Relaxed structures: amorphous Al0.8Sr0.2O1.4 on GaN

The learned potential PET-MAD made the insulator by melting and quenching. DFT then relaxed each cell, the stacks only partly.

A periodic stack with two interfaces, and hydrogen caps where the channel is cut (Al40Ga120H18N120O79Sr10), relaxed in r2SCAN:
387
Lattice="9.5674 5.5237 0 -9.5674 5.5237 0 0 0 46.3357" pbc="T T T"
Ga -3.218 5.49 0.035
Ga 3.202 5.5 0.048
Ga 1.601 2.783 0.064
Ga 4.774 2.759 0.112
Ga -9.503 5.554 0.107
Ga -1.587 8.246 0.099
N -3.186 1.859 0.555
N -1.603 4.609 0.598
N 3.239 7.339 0.599
N -1.569 10.139 0.608
N 3.181 1.838 0.652
N 0.011 1.869 0.69
N -7.926 4.589 0.662
N -4.791 4.581 0.652
N 1.604 4.619 0.673
N 4.778 4.594 0.693
N -3.219 7.33 0.702
N 0.051 7.38 0.652
Ga -3.19 1.851 2.538
Ga -0.004 1.851 2.612
Ga -7.963 4.597 2.598
Ga -4.786 4.596 2.591
Ga -1.595 4.6 2.567
Ga 1.596 4.608 2.606
Ga 4.782 4.606 2.621
Ga 7.974 4.609 2.585
Ga -6.383 7.36 2.606
Ga -3.195 7.355 2.628
Ga 0.016 7.366 2.592
Ga 3.2 7.366 2.57
N 0 0 3.237
N -4.784 2.762 3.237
N -1.595 2.762 3.237
N 1.595 2.762 3.237
N 4.784 2.762 3.237
N -6.378 5.524 3.237
N -3.189 5.524 3.237
N 0 5.524 3.237
N 3.189 5.524 3.237
N 6.378 5.524 3.237
N -1.595 8.286 3.237
N 1.595 8.286 3.237
Ga 0 0 5.194
Ga -4.784 2.762 5.194
Ga -1.595 2.762 5.194
Ga 1.595 2.762 5.194
Ga 4.784 2.762 5.194
Ga -6.378 5.524 5.194
Ga -3.189 5.524 5.194
Ga 0 5.524 5.194
Ga 3.189 5.524 5.194
Ga 6.378 5.524 5.194
Ga -1.595 8.286 5.194
Ga 1.595 8.286 5.194
N -3.189 1.841 5.835
N 0 1.841 5.835
N 3.189 1.841 5.835
N -7.973 4.603 5.835
N -4.784 4.603 5.835
N -1.595 4.603 5.835
N 1.595 4.603 5.835
N 4.784 4.603 5.835
N 7.973 4.603 5.835
N -3.189 7.365 5.835
N 0 7.365 5.835
N 3.189 7.365 5.835
Ga -3.189 1.841 7.792
Ga 0 1.841 7.792
Ga 3.189 1.841 7.792
Ga -7.973 4.603 7.792
Ga -4.784 4.603 7.792
Ga -1.595 4.603 7.792
Ga 1.595 4.603 7.792
Ga 4.784 4.603 7.792
Ga 7.973 4.603 7.792
Ga -3.189 7.365 7.792
Ga 0 7.365 7.792
Ga 3.189 7.365 7.792
N 0 0 8.432
N -4.784 2.762 8.432
N -1.595 2.762 8.432
N 1.595 2.762 8.432
N 4.784 2.762 8.432
N -6.378 5.524 8.432
N -3.189 5.524 8.432
N 0 5.524 8.432
N 3.189 5.524 8.432
N 6.378 5.524 8.432
N -1.595 8.286 8.432
N 1.595 8.286 8.432
Ga 0 0 10.389
Ga -4.784 2.762 10.389
Ga -1.595 2.762 10.389
Ga 1.595 2.762 10.389
Ga 4.784 2.762 10.389
Ga -6.378 5.524 10.389
Ga -3.189 5.524 10.389
Ga 0 5.524 10.389
Ga 3.189 5.524 10.389
Ga 6.378 5.524 10.389
Ga -1.595 8.286 10.389
Ga 1.595 8.286 10.389
N -3.189 1.841 11.029
N 0 1.841 11.029
N 3.189 1.841 11.029
N -7.973 4.603 11.029
N -4.784 4.603 11.029
N -1.595 4.603 11.029
N 1.595 4.603 11.029
N 4.784 4.603 11.029
N 7.973 4.603 11.029
N -3.189 7.365 11.029
N 0 7.365 11.029
N 3.189 7.365 11.029
H -3.189 1.841 12.049
H 0 1.841 12.049
H 3.189 1.841 12.049
H -7.973 4.603 12.049
H -1.595 4.603 12.049
H 4.784 4.603 12.049
H -3.189 7.365 12.049
H 0 7.365 12.049
H 3.189 7.365 12.049
H -3.189 1.841 16.009
H 0 1.841 16.009
H 3.189 1.841 16.009
H -7.973 4.603 16.009
H -1.595 4.603 16.009
H 4.784 4.603 16.009
H -3.189 7.365 16.009
H 0 7.365 16.009
H 3.189 7.365 16.009
N -3.189 1.841 17.029
N 0 1.841 17.029
N 3.189 1.841 17.029
N -7.973 4.603 17.029
N -4.784 4.603 17.029
N -1.595 4.603 17.029
N 1.595 4.603 17.029
N 4.784 4.603 17.029
N 7.973 4.603 17.029
N -3.189 7.365 17.029
N 0 7.365 17.029
N 3.189 7.365 17.029
Ga 0 0 17.669
Ga -4.784 2.762 17.669
Ga -1.595 2.762 17.669
Ga 1.595 2.762 17.669
Ga 4.784 2.762 17.669
Ga -6.378 5.524 17.669
Ga -3.189 5.524 17.669
Ga 0 5.524 17.669
Ga 3.189 5.524 17.669
Ga 6.378 5.524 17.669
Ga -1.595 8.286 17.669
Ga 1.595 8.286 17.669
N 0 0 19.626
N -4.784 2.762 19.626
N -1.595 2.762 19.626
N 1.595 2.762 19.626
N 4.784 2.762 19.626
N -6.378 5.524 19.626
N -3.189 5.524 19.626
N 0 5.524 19.626
N 3.189 5.524 19.626
N 6.378 5.524 19.626
N -1.595 8.286 19.626
N 1.595 8.286 19.626
Ga -3.189 1.841 20.266
Ga 0 1.841 20.266
Ga 3.189 1.841 20.266
Ga -7.973 4.603 20.266
Ga -4.784 4.603 20.266
Ga -1.595 4.603 20.266
Ga 1.595 4.603 20.266
Ga 4.784 4.603 20.266
Ga 7.973 4.603 20.266
Ga -3.189 7.365 20.266
Ga 0 7.365 20.266
Ga 3.189 7.365 20.266
N -3.189 1.841 22.223
N 0 1.841 22.223
N 3.189 1.841 22.223
N -7.973 4.603 22.223
N -4.784 4.603 22.223
N -1.595 4.603 22.223
N 1.595 4.603 22.223
N 4.784 4.603 22.223
N 7.973 4.603 22.223
N -3.189 7.365 22.223
N 0 7.365 22.223
N 3.189 7.365 22.223
Ga 0 0 22.863
Ga -4.784 2.762 22.863
Ga -1.595 2.762 22.863
Ga 1.595 2.762 22.863
Ga 4.784 2.762 22.863
Ga -6.378 5.524 22.863
Ga -3.189 5.524 22.863
Ga 0 5.524 22.863
Ga 3.189 5.524 22.863
Ga 6.378 5.524 22.863
Ga -1.595 8.286 22.863
Ga 1.595 8.286 22.863
N 0 0 24.82
N -4.784 2.762 24.82
N -1.595 2.762 24.82
N 1.595 2.762 24.82
N 4.784 2.762 24.82
N -6.378 5.524 24.82
N -3.189 5.524 24.82
N 0 5.524 24.82
N 3.189 5.524 24.82
N 6.378 5.524 24.82
N -1.595 8.286 24.82
N 1.595 8.286 24.82
Ga -0.017 1.834 25.441
Ga 1.591 4.615 25.443
Ga 7.968 4.612 25.439
Ga -6.367 7.359 25.431
Ga -3.203 7.361 25.439
Ga 3.19 7.377 25.448
Ga -7.965 4.608 25.467
Ga -4.785 4.601 25.51
Ga -1.597 4.601 25.506
Ga 4.787 4.601 25.468
Ga 0.008 7.364 25.504
Ga 6.379 7.358 25.488
N -6.379 7.36 27.347
N -3.249 7.354 27.347
N -0.052 1.822 27.378
N -7.95 4.628 27.4
N 1.585 4.624 27.378
N 4.778 4.605 27.424
N 7.951 4.617 27.354
N 3.196 7.395 27.368
N -4.786 4.579 27.492
N -1.607 4.578 27.507
N 6.381 7.327 27.479
N 0.007 7.369 27.503
Ga 1.581 2.755 27.845
Ga -1.663 8.289 27.947
Ga 4.737 2.747 28.047
Ga 3.186 5.555 27.973
Ga -0.011 10.993 28.018
Ga -1.603 2.716 28.086
Ga 0.005 5.499 28.146
Ga 6.38 5.462 28.099
Ga -6.383 5.556 28.104
Ga -3.201 5.569 28.114
Ga 4.776 8.248 28.092
Ga 1.641 8.338 28.086
O 1.446 2.571 29.642
O -2.042 8.536 29.674
O 2.955 5.869 29.764
O 0.022 10.998 29.831
O 4.597 2.88 29.918
O -3.185 5.818 29.914
O -6.178 5.957 29.908
O 4.84 7.8 29.943
O 1.971 8.566 29.893
O 0.086 5.292 29.99
O 6.232 5.372 30.056
O -1.624 2.271 30.155
Al 0.174 1.557 30.433
Al 6.137 3.572 30.567
Al 6.274 7.029 30.721
Al 3.102 7.458 30.69
Al 1.663 5.192 30.779
Al 2.816 2.245 30.888
Al -4.644 5.91 30.884
Sr -0.341 8.3 31.248
O 2.52 3.891 31.597
Sr -1.72 4.506 31.62
O 1.248 1.512 31.808
O -4.28 4.515 31.842
O 1.726 6.636 31.794
Sr -7.322 4.807 31.92
O -5.599 6.919 32.082
O -2.946 8.503 32.111
O 3.509 8.148 32.351
O 6.053 7.263 32.492
O 0.122 9.97 32.858
Al -4.527 3.292 33.066
O 0.104 4.03 33.127
Al 1.85 3.9 33.238
Al 2.559 6.98 33.434
Al -3.08 8.59 33.834
Al -5.836 6.946 33.856
Sr 0.049 1.305 33.964
O 2.458 5.335 34.02
Al 5.795 6.354 34.125
O 2.598 2.675 34.225
O 5.717 4.614 34.234
O -3.806 4.135 34.402
O -6.644 5.522 34.449
O 1.361 7.86 34.357
Al 0.14 9.118 34.375
O -4.154 7.174 34.523
O 4.226 7.223 34.601
O -1.509 8.493 34.611
O 7.157 6.897 35.016
Al -3.582 5.581 35.332
Sr 0.32 5.666 35.313
O 0.477 10.297 35.645
Sr 3.777 4.257 35.873
O -1.943 5.772 35.875
O -0.212 2.501 36.005
Al -7.416 5.229 36.053
Al 3.446 7.698 36.218
Al -1.888 2.292 36.388
O -6.428 3.884 36.746
Sr -1.91 9.828 36.693
O 2.335 6.54 36.79
O 1.762 4.076 37.081
O -4.04 5.301 37.057
Al 1.051 2.507 37.207
O -7.484 6.594 37.174
O 4.9 7.751 37.32
O 5.413 4.837 37.458
Al -2.117 5.276 37.576
O -2.084 3.517 37.721
Al -4.901 3.956 37.729
O 7.432 6.635 37.747
Al 1.556 5.542 38.027
O -0.269 5.87 37.982
Al 5.672 6.358 38.151
O -1.039 8.577 38.593
O 0.344 2.556 38.813
Al -1.36 2.259 38.942
O -2.497 6.002 39.262
Al -0.929 6.95 39.255
O -4.661 4.143 39.504
O 2.198 5.712 39.589
Al -0.811 9.804 39.841
O -0.849 0.558 39.935
O 5.574 6.753 39.867
Sr 1.77 1.069 39.958
O 1.012 9.663 40
Al -3.968 5.685 40.255
O -4.809 7.212 40.398
O -2.062 2.882 40.551
O -2.339 9.396 40.715
Al -3.943 2.972 40.773
O -0.227 6.66 40.82
Al 1.416 6.021 41.063
Al -3.757 8.439 41.15
Al -1.23 1.492 41.389
Al 5.593 5.976 41.477
Al 1.639 9.011 41.452
O -3.852 4.639 41.832
O 2.121 7.388 41.975
O 4.742 7.46 42.036
O 4.966 4.369 42.08
O 0.272 1.803 42.172
O 1.255 4.7 42.185
O 7.119 6.225 42.249
O -6.424 4.137 42.44
O -3.03 7.419 42.375
Sr -1.311 5.137 42.516
O 0.623 9.832 42.573
Sr -1.594 9.729 43.144
Al 3.388 7.941 43.158
Al -4.866 4.683 43.472
Al -7.778 4.659 43.83
Al 0.217 1.904 43.888
Al 4.723 4.421 43.862
Al 1.574 4.616 43.853
Al -3.316 7.29 44.04
O -4.906 3.072 44.362
O 3.207 5.213 44.431
O -1.239 2.682 44.451
O 1.546 2.938 44.523
O -6.283 5.507 44.462
O 0.233 5.486 44.535
O -3.538 5.583 44.46
O -4.71 8.292 44.545
O 2.012 8.499 44.51
O 6.082 5.22 44.557
O -9.07 5.786 44.63
O -1.826 7.891 44.688
Ga -4.78 2.784 46.21
Ga -1.565 2.764 46.231
Ga -6.346 5.535 46.327
Ga -0.001 5.548 46.318
Ga 6.367 5.519 46.314
Ga 1.65 8.27 46.302

A periodic stack with two interfaces, and hydrogen caps where the channel is cut (Al40Ga120H18N120O79Sr10), relaxed in r2SCAN:
387
Lattice="9.5674 5.5237 0 -9.5674 5.5237 0 0 0 46.8834" pbc="T T T"
Ga -1.592 2.762 0.003
Ga -3.176 5.489 0.004
Ga 4.734 8.258 0.016
Ga 0.005 11.012 0.015
Ga -6.352 5.485 0.13
Ga -0.017 5.517 0.054
Ga -1.632 8.271 0.114
N -0.019 1.823 0.643
N 1.58 4.543 0.573
N 4.753 4.605 0.632
N 7.946 4.608 0.645
N 3.131 7.372 0.627
N 6.353 7.363 0.593
N -4.755 4.562 0.661
N -1.601 4.591 0.673
N -6.388 7.341 0.657
N -3.226 7.32 0.653
N -0.024 7.358 0.673
N 1.611 10.076 0.674
Ga 0.001 1.842 2.583
Ga 3.188 1.848 2.597
Ga -4.775 4.597 2.612
Ga -1.597 4.603 2.605
Ga 1.596 4.589 2.563
Ga 4.779 4.604 2.577
Ga 7.97 4.611 2.596
Ga -3.201 7.356 2.597
Ga 0.004 7.368 2.609
Ga 3.175 7.37 2.58
Ga 6.376 7.364 2.577
Ga 1.594 10.113 2.602
N 0 0 3.237
N -4.784 2.762 3.237
N -1.595 2.762 3.237
N 1.595 2.762 3.237
N 4.784 2.762 3.237
N -6.378 5.524 3.237
N -3.189 5.524 3.237
N 0 5.524 3.237
N 3.189 5.524 3.237
N 6.378 5.524 3.237
N -1.595 8.286 3.237
N 1.595 8.286 3.237
Ga 0 0 5.194
Ga -4.784 2.762 5.194
Ga -1.595 2.762 5.194
Ga 1.595 2.762 5.194
Ga 4.784 2.762 5.194
Ga -6.378 5.524 5.194
Ga -3.189 5.524 5.194
Ga 0 5.524 5.194
Ga 3.189 5.524 5.194
Ga 6.378 5.524 5.194
Ga -1.595 8.286 5.194
Ga 1.595 8.286 5.194
N -3.189 1.841 5.835
N 0 1.841 5.835
N 3.189 1.841 5.835
N -7.973 4.603 5.835
N -4.784 4.603 5.835
N -1.595 4.603 5.835
N 1.595 4.603 5.835
N 4.784 4.603 5.835
N 7.973 4.603 5.835
N -3.189 7.365 5.835
N 0 7.365 5.835
N 3.189 7.365 5.835
Ga -3.189 1.841 7.792
Ga 0 1.841 7.792
Ga 3.189 1.841 7.792
Ga -7.973 4.603 7.792
Ga -4.784 4.603 7.792
Ga -1.595 4.603 7.792
Ga 1.595 4.603 7.792
Ga 4.784 4.603 7.792
Ga 7.973 4.603 7.792
Ga -3.189 7.365 7.792
Ga 0 7.365 7.792
Ga 3.189 7.365 7.792
N 0 0 8.432
N -4.784 2.762 8.432
N -1.595 2.762 8.432
N 1.595 2.762 8.432
N 4.784 2.762 8.432
N -6.378 5.524 8.432
N -3.189 5.524 8.432
N 0 5.524 8.432
N 3.189 5.524 8.432
N 6.378 5.524 8.432
N -1.595 8.286 8.432
N 1.595 8.286 8.432
Ga 0 0 10.389
Ga -4.784 2.762 10.389
Ga -1.595 2.762 10.389
Ga 1.595 2.762 10.389
Ga 4.784 2.762 10.389
Ga -6.378 5.524 10.389
Ga -3.189 5.524 10.389
Ga 0 5.524 10.389
Ga 3.189 5.524 10.389
Ga 6.378 5.524 10.389
Ga -1.595 8.286 10.389
Ga 1.595 8.286 10.389
N -3.189 1.841 11.029
N 0 1.841 11.029
N 3.189 1.841 11.029
N -7.973 4.603 11.029
N -4.784 4.603 11.029
N -1.595 4.603 11.029
N 1.595 4.603 11.029
N 4.784 4.603 11.029
N 7.973 4.603 11.029
N -3.189 7.365 11.029
N 0 7.365 11.029
N 3.189 7.365 11.029
H -3.189 1.841 12.049
H 0 1.841 12.049
H 3.189 1.841 12.049
H -7.973 4.603 12.049
H -1.595 4.603 12.049
H 4.784 4.603 12.049
H -3.189 7.365 12.049
H 0 7.365 12.049
H 3.189 7.365 12.049
H -3.189 1.841 16.009
H 0 1.841 16.009
H 3.189 1.841 16.009
H -7.973 4.603 16.009
H -1.595 4.603 16.009
H 4.784 4.603 16.009
H -3.189 7.365 16.009
H 0 7.365 16.009
H 3.189 7.365 16.009
N -3.189 1.841 17.029
N 0 1.841 17.029
N 3.189 1.841 17.029
N -7.973 4.603 17.029
N -4.784 4.603 17.029
N -1.595 4.603 17.029
N 1.595 4.603 17.029
N 4.784 4.603 17.029
N 7.973 4.603 17.029
N -3.189 7.365 17.029
N 0 7.365 17.029
N 3.189 7.365 17.029
Ga 0 0 17.669
Ga -4.784 2.762 17.669
Ga -1.595 2.762 17.669
Ga 1.595 2.762 17.669
Ga 4.784 2.762 17.669
Ga -6.378 5.524 17.669
Ga -3.189 5.524 17.669
Ga 0 5.524 17.669
Ga 3.189 5.524 17.669
Ga 6.378 5.524 17.669
Ga -1.595 8.286 17.669
Ga 1.595 8.286 17.669
N 0 0 19.626
N -4.784 2.762 19.626
N -1.595 2.762 19.626
N 1.595 2.762 19.626
N 4.784 2.762 19.626
N -6.378 5.524 19.626
N -3.189 5.524 19.626
N 0 5.524 19.626
N 3.189 5.524 19.626
N 6.378 5.524 19.626
N -1.595 8.286 19.626
N 1.595 8.286 19.626
Ga -3.189 1.841 20.266
Ga 0 1.841 20.266
Ga 3.189 1.841 20.266
Ga -7.973 4.603 20.266
Ga -4.784 4.603 20.266
Ga -1.595 4.603 20.266
Ga 1.595 4.603 20.266
Ga 4.784 4.603 20.266
Ga 7.973 4.603 20.266
Ga -3.189 7.365 20.266
Ga 0 7.365 20.266
Ga 3.189 7.365 20.266
N -3.189 1.841 22.223
N 0 1.841 22.223
N 3.189 1.841 22.223
N -7.973 4.603 22.223
N -4.784 4.603 22.223
N -1.595 4.603 22.223
N 1.595 4.603 22.223
N 4.784 4.603 22.223
N 7.973 4.603 22.223
N -3.189 7.365 22.223
N 0 7.365 22.223
N 3.189 7.365 22.223
Ga 0 0 22.863
Ga -4.784 2.762 22.863
Ga -1.595 2.762 22.863
Ga 1.595 2.762 22.863
Ga 4.784 2.762 22.863
Ga -6.378 5.524 22.863
Ga -3.189 5.524 22.863
Ga 0 5.524 22.863
Ga 3.189 5.524 22.863
Ga 6.378 5.524 22.863
Ga -1.595 8.286 22.863
Ga 1.595 8.286 22.863
N 0 0 24.82
N -4.784 2.762 24.82
N -1.595 2.762 24.82
N 1.595 2.762 24.82
N 4.784 2.762 24.82
N -6.378 5.524 24.82
N -3.189 5.524 24.82
N 0 5.524 24.82
N 3.189 5.524 24.82
N 6.378 5.524 24.82
N -1.595 8.286 24.82
N 1.595 8.286 24.82
Ga -1.592 4.592 25.418
Ga 1.599 4.619 25.444
Ga -6.389 7.354 25.403
Ga -3.167 7.368 25.422
Ga -3.193 1.844 25.49
Ga -0.014 1.825 25.474
Ga -4.795 4.6 25.466
Ga 4.783 4.635 25.452
Ga 7.991 4.615 25.507
Ga 0.022 7.383 25.494
Ga 3.183 7.373 25.522
Ga 1.59 10.124 25.537
N 3.186 1.882 27.346
N -1.596 4.598 27.318
N 0.002 1.826 27.417
N -4.8 4.631 27.397
N 4.787 4.642 27.446
N 1.601 4.663 27.385
N -3.155 7.419 27.383
N 6.379 7.357 27.431
N -7.939 4.623 27.51
N 0.076 7.408 27.455
N 3.208 7.369 27.479
N -1.529 10.159 27.452
Ga 4.792 2.784 27.726
Ga 1.574 2.814 27.887
Ga -3.188 5.539 27.93
Ga -0.047 5.557 27.921
Ga -4.757 2.792 28.109
Ga -1.592 2.758 28.055
Ga 3.195 5.548 28.139
Ga 6.43 5.528 28.108
Ga -6.339 5.572 28.109
Ga -1.521 8.305 28.097
Ga -9.522 5.539 28.24
Ga 1.676 8.326 28.284
O -2.98 5.611 29.696
O 1.538 2.926 29.755
O -0.167 5.295 29.789
O -4.775 2.885 29.902
O -1.683 2.936 29.857
O 6.481 5.298 29.909
O -6.284 6.14 29.864
O -1.344 8.37 29.886
O 2.9 5.249 29.971
O 0.412 0.28 30.078
O 1.947 8.406 30.119
Al -1.755 4.596 30.384
Al 1.3 4.551 30.386
Al 1.802 1.334 30.46
Al -2.389 9.455 30.759
Al 3.476 8.493 31.06
Sr -4.37 6.144 31.511
Sr 6.321 7.266 31.486
O -3.6 8.493 31.567
Al 3.117 5.449 31.851
Sr 0.239 7.743 31.888
O -1.187 10.092 31.934
O -2.192 4.643 32.027
O 1.353 5.146 32.018
O 3.652 7.045 32.043
O 1.43 1.49 32.127
Al -9.299 5.668 32.128
O -5.475 4.123 32.298
O 3.616 4.056 32.783
Al 5.282 3.688 33.01
O 1.233 10.004 33.021
O 6.047 5.224 33.221
O -0.971 1.071 33.5
Al 7.71 5.073 33.51
Al -1.929 5.031 33.689
O -1.263 6.666 33.679
O -3.42 2.564 33.796
Sr 1.415 3.3 33.811
Al -4.679 3.715 33.817
Al -7.245 4.936 34.299
O -3.708 5.235 34.274
O -3.76 7.997 34.279
O -1.014 3.781 34.5
Al -1.888 2.263 34.572
O -6.277 6.406 34.603
Al -1.974 7.834 34.721
O -1.397 9.444 34.67
O -6.063 3.619 34.915
Al -4.589 6.606 35.039
O -8.076 4.762 35.919
O -2.16 1.44 36.088
O 2.031 3.592 36.101
O 1.611 7.258 36.166
Al 2.406 8.792 36.27
O -1.575 7.38 36.402
O -4.38 6.966 36.747
Sr -0.855 10.394 36.751
Sr 3.345 5.514 37.009
Sr -6.977 6.854 37.098
Al 0.102 6.989 37.072
Al 0.926 3.833 37.459
Al -2.874 1.862 37.617
O 0.178 5.378 37.643
Al -2.941 7.565 37.61
O 0.214 2.27 37.745
O 4.943 7.151 37.824
O 2.937 9.022 37.969
O -2.856 9.258 38.065
O -3.104 3.536 38.198
O 0.2 8.317 38.279
Al -4.954 3.198 38.7
O 2.259 3.938 38.7
O 7.691 6.28 38.73
Al 1.424 9.361 38.946
O -8.483 5.573 38.992
O -2.479 6.544 38.972
Al -0.179 1.335 39.153
Al -3.126 4.97 39.218
O -4.871 4.95 39.383
Al 6.963 4.76 39.467
Al 1.96 4.574 40.257
O 5.593 5.087 40.416
O 4.62 8.178 40.545
O -1.313 9.73 40.542
O -0.185 2.232 40.621
O 2.887 6.109 40.555
Sr -0.734 7.241 40.57
O 1.871 8.916 40.559
O -2.478 4.202 40.765
O 0.379 5.01 40.81
Sr -6.462 5.76 40.999
Al -0.777 3.765 41.113
Al 3.006 7.753 41.108
Al 4.206 5.092 41.342
O 2.995 3.802 41.528
Al -3.821 3.42 41.682
Al -1.289 9.964 42.242
O -4.729 4.576 42.632
O -3.135 2.23 42.848
O -0.769 3.697 42.902
O 6.618 4.099 42.852
O 4.533 5.963 42.884
O 2.681 7.909 42.871
O -0.179 8.716 42.856
O -7.691 5.242 43.002
O 8.181 6.053 42.991
O -1.391 6.343 43.052
Al 6.304 5.906 43.226
Al 1.437 9.122 43.446
Al -1.455 2.199 43.525
Sr 1.736 4.289 43.593
Al -1.564 4.914 44.13
Al 3.681 7.038 44.065
Al -0.54 7.414 44.193
Al -4.8 4.567 44.361
Al -7.744 6.154 44.504
Al -3.24 9.106 44.497
O 1.737 2.338 44.961
O 4.898 2.835 45.049
O -3.213 5.122 45.003
O 6.295 5.374 45.004
O 1.088 8.172 44.959
O 4.477 8.371 44.993
O -1.517 3.012 45.075
O -6.173 5.449 45.136
O -0.247 5.698 45.106
O 2.975 5.815 45.063
O -1.787 8.292 45.138
O -9.178 5.444 45.152
Ga 1.583 2.673 46.812
Ga 4.745 2.739 46.846
Ga 1.52 8.273 46.805
Ga 3.16 5.527 46.862
Ga 6.346 5.525 46.868
